Relaxed structures: Sr2CN2F2

Films of Sr2CN2F2 with (11-20) faces were cut to different thicknesses. Each has the bulk's composition, and bare surfaces. Indices refer to the conventional cell of the ordered crystal (P-3m1). The in-plane lattice was held at the bulk's, and all atoms relaxed.

Sr2CN2F2 (P-3m1), relaxed in r2SCAN+D4:
{"group": "P-3m1", "cell": {"a": 4.021, "c": 8.345}, "sites": [["C", "1a", 0, 0, 0], ["F", "2d", "1/3", "2/3", 0.5961], ["N", "2c", 0, 0, 0.1473], ["Sr", "2d", "1/3", "2/3", 0.2963]]}

The (11-20) surface of Sr2CN2F2 (P-3m1), 4.0 Å film, relaxed in HSE06:
14
Lattice="8.361 0 0 0 7.0039 0 0 0 15.0031" pbc="T T F"
F 3.465 1.194 6.437
F 4.896 5.81 6.437
N 7.217 3.066 6.591
C 0 3.502 6.568
N 1.144 3.938 6.591
Sr 5.865 1.005 6.84
Sr 2.496 5.999 6.84
Sr 2.496 2.497 8.163
Sr 5.865 4.507 8.163
C 0 0 8.435
N 1.144 0.436 8.412
N 7.217 6.568 8.412
F 4.896 2.308 8.566
F 3.465 4.696 8.566

The (11-20) surface of Sr2CN2F2 (P-3m1), 4.0 Å film, relaxed in PBEsol:
14
Lattice="8.3113 0 0 0 6.9391 0 0 0 15.0031" pbc="T T F"
F 3.446 1.195 6.436
F 4.866 5.744 6.436
N 7.158 3.032 6.595
C 0 3.47 6.575
N 1.154 3.908 6.595
Sr 5.821 0.988 6.844
Sr 2.49 5.951 6.844
Sr 2.49 2.482 8.159
Sr 5.821 4.457 8.159
C 0 0 8.428
N 1.154 0.438 8.408
N 7.158 6.501 8.408
F 4.866 2.274 8.567
F 3.446 4.665 8.567

The (11-20) surface of Sr2CN2F2 (P-3m1), 4.0 Å film, relaxed in r2SCAN:
14
Lattice="8.3549 0 0 0 6.9848 0 0 0 15.0031" pbc="T T F"
F 3.464 1.205 6.435
F 4.89 5.78 6.435
N 7.21 3.049 6.591
C 0 3.492 6.571
N 1.145 3.936 6.591
Sr 5.858 0.99 6.829
Sr 2.497 5.995 6.829
Sr 2.497 2.503 8.175
Sr 5.858 4.482 8.175
C 0 0 8.432
N 1.145 0.444 8.412
N 7.21 6.541 8.412
F 4.89 2.288 8.568
F 3.464 4.697 8.568

The (11-20) surface of Sr2CN2F2 (P-3m1), 4.0 Å film, relaxed in r2SCAN+D4:
14
Lattice="8.3453 0 0 0 6.964 0 0 0 15.0031" pbc="T T F"
F 3.46 1.208 6.433
F 4.885 5.756 6.433
N 7.2 3.041 6.592
C 0 3.482 6.573
N 1.145 3.923 6.592
Sr 5.85 0.986 6.823
Sr 2.495 5.978 6.823
Sr 2.495 2.496 8.18
Sr 5.85 4.468 8.18
C 0 0 8.431
N 1.145 0.441 8.411
N 7.2 6.523 8.411
F 4.885 2.274 8.57
F 3.46 4.69 8.57

The (11-20) surface of Sr2CN2F2 (P-3m1), 6.0 Å film, relaxed in HSE06:
21
Lattice="8.361 0 0 0 7.0039 0 0 0 17.0063" pbc="T T F"
F 3.358 1.155 6.497
F 5.003 5.849 6.497
Sr 5.767 1.124 6.619
N 7.194 3.126 6.587
C 0 3.502 6.564
N 1.167 3.878 6.587
Sr 2.594 5.88 6.619
C 0 0 8.503
N 1.224 0.047 8.503
F 4.896 2.297 8.503
Sr 2.342 2.453 8.503
Sr 6.019 4.551 8.503
F 3.465 4.706 8.503
N 7.137 6.957 8.503
Sr 5.767 1.124 10.387
N 7.194 3.126 10.42
C 0 3.502 10.442
N 1.167 3.878 10.42
Sr 2.594 5.88 10.387
F 3.358 1.155 10.509
F 5.003 5.849 10.509

The (11-20) surface of Sr2CN2F2 (P-3m1), 6.0 Å film, relaxed in PBEsol:
21
Lattice="8.3113 0 0 0 6.9391 0 0 0 17.0063" pbc="T T F"
F 3.333 1.156 6.509
F 4.979 5.783 6.509
Sr 5.721 1.11 6.635
N 7.133 3.098 6.613
C 0 3.47 6.593
N 1.178 3.841 6.613
Sr 2.59 5.829 6.635
C 0 0 8.503
N 1.235 0.041 8.503
F 4.857 2.275 8.503
Sr 2.332 2.431 8.503
Sr 5.98 4.508 8.503
F 3.455 4.664 8.503
N 7.076 6.898 8.503
Sr 5.721 1.11 10.371
N 7.133 3.098 10.394
C 0 3.47 10.413
N 1.178 3.841 10.394
Sr 2.59 5.829 10.371
F 3.333 1.156 10.497
F 4.979 5.783 10.497

The (11-20) surface of Sr2CN2F2 (P-3m1), 6.0 Å film, relaxed in r2SCAN:
21
Lattice="8.3549 0 0 0 6.9848 0 0 0 17.0063" pbc="T T F"
F 3.354 1.164 6.506
F 5.001 5.821 6.506
Sr 5.76 1.115 6.619
N 7.185 3.115 6.596
C 0 3.492 6.578
N 1.17 3.87 6.596
Sr 2.595 5.87 6.619
C 0 0 8.503
N 1.229 0.048 8.503
F 4.887 2.289 8.503
Sr 2.346 2.448 8.503
Sr 6.009 4.536 8.503
F 3.468 4.695 8.503
N 7.126 6.937 8.503
Sr 5.76 1.115 10.388
N 7.185 3.115 10.41
C 0 3.492 10.429
N 1.17 3.87 10.41
Sr 2.595 5.87 10.388
F 3.354 1.164 10.5
F 5.001 5.821 10.5

The (11-20) surface of Sr2CN2F2 (P-3m1), 6.0 Å film, relaxed in r2SCAN+D4:
21
Lattice="8.3453 0 0 0 6.964 0 0 0 17.0063" pbc="T T F"
F 3.35 1.165 6.503
F 4.995 5.799 6.503
Sr 5.753 1.11 6.618
N 7.175 3.107 6.6
C 0 3.482 6.583
N 1.17 3.857 6.6
Sr 2.592 5.854 6.618
C 0 0 8.503
N 1.228 0.049 8.503
F 4.881 2.279 8.503
Sr 2.346 2.442 8.503
Sr 6 4.522 8.503
F 3.465 4.685 8.503
N 7.118 6.915 8.503
Sr 5.753 1.11 10.389
N 7.175 3.107 10.406
C 0 3.482 10.424
N 1.17 3.857 10.406
Sr 2.592 5.854 10.389
F 3.35 1.165 10.503
F 4.995 5.799 10.503

The (11-20) surface of Sr2CN2F2 (P-3m1), 8.0 Å film, relaxed in HSE06:
28
Lattice="8.361 0 0 0 7.0039 0 0 0 19.0094" pbc="T T F"
F 3.386 1.162 6.478
F 4.975 5.842 6.478
N 7.191 3.138 6.575
C 0 3.502 6.553
N 1.17 3.866 6.575
Sr 5.791 1.115 6.677
Sr 2.57 5.888 6.677
Sr 2.42 2.423 8.377
Sr 5.941 4.581 8.377
C 0 0 8.496
N 1.223 0.07 8.499
F 4.962 2.306 8.549
F 3.399 4.698 8.549
N 7.138 6.934 8.499
F 3.399 1.196 10.46
N 7.138 3.432 10.511
C 0 3.502 10.513
N 1.223 3.572 10.511
F 4.962 5.808 10.46
Sr 5.941 1.079 10.632
Sr 2.42 5.925 10.632
Sr 2.57 2.387 12.332
Sr 5.791 4.617 12.332
N 1.17 0.364 12.434
N 7.191 6.64 12.434
C 0 0 12.456
F 4.975 2.34 12.532
F 3.386 4.664 12.532

The (11-20) surface of Sr2CN2F2 (P-3m1), 8.0 Å film, relaxed in PBEsol:
28
Lattice="8.3113 0 0 0 6.9391 0 0 0 19.0094" pbc="T T F"
F 3.363 1.161 6.495
F 4.948 5.778 6.495
N 7.131 3.107 6.611
C 0 3.47 6.592
N 1.181 3.832 6.611
Sr 5.746 1.101 6.701
Sr 2.565 5.839 6.701
Sr 2.412 2.402 8.391
Sr 5.899 4.537 8.391
C 0 0 8.509
N 1.233 0.069 8.512
N 7.078 6.87 8.512
F 4.924 2.281 8.559
F 3.387 4.659 8.559
F 3.387 1.189 10.45
N 7.078 3.401 10.498
C 0 3.47 10.501
N 1.233 3.539 10.498
F 4.924 5.75 10.45
Sr 5.899 1.067 10.619
Sr 2.412 5.872 10.619
Sr 2.565 2.369 12.309
Sr 5.746 4.57 12.309
C 0 0 12.417
N 1.181 0.362 12.398
N 7.131 6.577 12.398
F 4.948 2.308 12.515
F 3.363 4.631 12.515

The (11-20) surface of Sr2CN2F2 (P-3m1), 8.0 Å film, relaxed in r2SCAN:
28
Lattice="8.3549 0 0 0 6.9848 0 0 0 19.0094" pbc="T T F"
F 3.384 1.168 6.482
F 4.971 5.816 6.482
N 7.182 3.125 6.592
C 0 3.492 6.574
N 1.173 3.86 6.592
Sr 5.784 1.105 6.676
Sr 2.571 5.88 6.676
Sr 2.424 2.419 8.39
Sr 5.931 4.566 8.39
C 0 0 8.503
N 1.227 0.075 8.505
N 7.128 6.91 8.505
F 4.952 2.293 8.555
F 3.403 4.691 8.555
F 3.403 1.199 10.455
N 7.128 3.417 10.505
C 0 3.492 10.506
N 1.227 3.568 10.505
F 4.952 5.786 10.455
Sr 5.931 1.073 10.62
Sr 2.424 5.911 10.62
Sr 2.571 2.387 12.333
Sr 5.784 4.597 12.333
C 0 0 12.435
N 1.173 0.368 12.418
N 7.182 6.617 12.418
F 4.971 2.324 12.527
F 3.384 4.661 12.527

The (11-20) surface of Sr2CN2F2 (P-3m1), 8.0 Å film, relaxed in r2SCAN+D4:
28
Lattice="8.3453 0 0 0 6.964 0 0 0 19.0094" pbc="T T F"
F 3.38 1.17 6.481
F 4.965 5.794 6.481
N 7.173 3.116 6.6
C 0 3.482 6.583
N 1.172 3.848 6.6
Sr 5.777 1.1 6.676
Sr 2.568 5.864 6.676
Sr 2.424 2.413 8.392
Sr 5.922 4.551 8.392
C 0 0 8.506
N 1.226 0.075 8.507
N 7.119 6.889 8.507
F 4.945 2.283 8.555
F 3.4 4.681 8.555
F 3.4 1.199 10.455
N 7.119 3.407 10.502
C 0 3.482 10.504
N 1.226 3.557 10.502
F 4.945 5.765 10.455
Sr 5.922 1.069 10.617
Sr 2.424 5.895 10.617
Sr 2.568 2.382 12.334
Sr 5.777 4.582 12.334
C 0 0 12.427
N 1.172 0.366 12.41
N 7.173 6.598 12.41
F 4.965 2.312 12.528
F 3.38 4.652 12.528

The (11-20) surface of Sr2CN2F2 (P-3m1), 10.0 Å film, relaxed in HSE06:
35
Lattice="8.361 0 0 0 7.0039 0 0 0 21.0125" pbc="T T F"
F 3.374 1.153 6.468
F 4.987 5.851 6.468
Sr 5.78 1.13 6.632
N 7.188 3.148 6.583
C 0 3.502 6.561
N 1.173 3.856 6.583
Sr 2.581 5.874 6.632
Sr 2.402 2.406 8.416
Sr 5.959 4.597 8.416
C 0 0 8.465
N 1.224 0.037 8.467
F 4.933 2.305 8.517
F 3.428 4.698 8.517
N 7.137 6.967 8.467
Sr 5.856 1.136 10.506
F 3.327 1.184 10.506
N 7.136 3.445 10.506
C 0 3.502 10.506
N 1.225 3.559 10.506
F 5.034 5.82 10.506
Sr 2.505 5.868 10.506
C 0 0 12.548
N 1.224 0.037 12.546
F 4.933 2.305 12.495
F 3.428 4.698 12.495
N 7.137 6.967 12.546
Sr 2.402 2.406 12.596
Sr 5.959 4.597 12.596
Sr 5.78 1.13 14.381
N 7.188 3.148 14.43
N 1.173 3.856 14.43
Sr 2.581 5.874 14.381
F 3.374 1.153 14.544
C 0 3.502 14.451
F 4.987 5.851 14.544

The (11-20) surface of Sr2CN2F2 (P-3m1), 10.0 Å film, relaxed in PBEsol:
35
Lattice="8.3113 0 0 0 6.9391 0 0 0 21.0125" pbc="T T F"
F 3.35 1.153 6.496
F 4.961 5.786 6.496
N 7.127 3.118 6.629
C 0 3.47 6.611
N 1.184 3.821 6.629
Sr 5.734 1.116 6.666
Sr 2.577 5.823 6.666
Sr 2.393 2.385 8.438
Sr 5.918 4.554 8.438
C 0 0 8.486
N 1.235 0.035 8.489
F 4.895 2.283 8.535
F 3.417 4.656 8.535
N 7.077 6.904 8.489
Sr 5.813 1.124 10.506
F 3.31 1.179 10.506
N 7.076 3.41 10.506
C 0 3.47 10.506
N 1.235 3.529 10.506
Sr 2.498 5.815 10.506
F 5.002 5.76 10.506
C 0 0 12.527
N 1.235 0.035 12.524
F 4.895 2.283 12.477
F 3.417 4.656 12.477
N 7.077 6.904 12.524
Sr 2.393 2.385 12.574
Sr 5.918 4.554 12.574
Sr 5.734 1.116 14.347
Sr 2.577 5.823 14.347
N 7.127 3.118 14.383
C 0 3.47 14.402
N 1.184 3.821 14.383
F 3.35 1.153 14.517
F 4.961 5.786 14.517

The (11-20) surface of Sr2CN2F2 (P-3m1), 10.0 Å film, relaxed in r2SCAN:
35
Lattice="8.3549 0 0 0 6.9848 0 0 0 21.0125" pbc="T T F"
F 3.371 1.159 6.478
F 4.984 5.826 6.478
Sr 5.773 1.121 6.636
N 7.178 3.136 6.601
C 0 3.492 6.583
N 1.177 3.848 6.601
Sr 2.582 5.863 6.636
Sr 2.406 2.402 8.428
Sr 5.949 4.583 8.428
C 0 0 8.477
N 1.229 0.04 8.478
F 4.923 2.298 8.522
F 3.432 4.687 8.522
N 7.126 6.944 8.478
Sr 5.848 1.13 10.506
F 3.33 1.189 10.506
N 7.126 3.429 10.506
C 0 3.492 10.506
N 1.229 3.556 10.506
F 5.025 5.796 10.506
Sr 2.507 5.854 10.506
C 0 0 12.536
N 1.229 0.04 12.534
F 4.923 2.298 12.49
F 3.432 4.687 12.49
N 7.126 6.944 12.534
Sr 2.406 2.402 12.585
Sr 5.949 4.583 12.585
Sr 5.773 1.121 14.377
N 7.178 3.136 14.412
C 0 3.492 14.429
N 1.177 3.848 14.412
Sr 2.582 5.863 14.377
F 3.371 1.159 14.535
F 4.984 5.826 14.535

The (11-20) surface of Sr2CN2F2 (P-3m1), 10.0 Å film, relaxed in r2SCAN+D4:
35
Lattice="8.3453 0 0 0 6.964 0 0 0 21.0125" pbc="T T F"
F 3.367 1.161 6.479
F 4.978 5.803 6.479
Sr 5.766 1.116 6.639
N 7.17 3.127 6.611
C 0 3.482 6.595
N 1.176 3.837 6.611
Sr 2.579 5.848 6.639
Sr 2.405 2.396 8.432
Sr 5.94 4.568 8.432
C 0 0 8.482
N 1.228 0.041 8.483
F 4.916 2.288 8.525
F 3.429 4.676 8.525
N 7.118 6.923 8.483
Sr 5.841 1.126 10.506
F 3.328 1.188 10.506
N 7.117 3.418 10.506
C 0 3.482 10.506
N 1.228 3.546 10.506
Sr 2.505 5.838 10.506
F 5.018 5.776 10.506
C 0 0 12.53
N 1.228 0.041 12.529
F 4.916 2.288 12.487
F 3.429 4.676 12.487
N 7.118 6.923 12.529
Sr 2.405 2.396 12.58
Sr 5.94 4.568 12.58
Sr 5.766 1.116 14.374
N 7.17 3.127 14.401
C 0 3.482 14.418
N 1.176 3.837 14.401
Sr 2.579 5.848 14.374
F 3.367 1.161 14.533
F 4.978 5.803 14.533
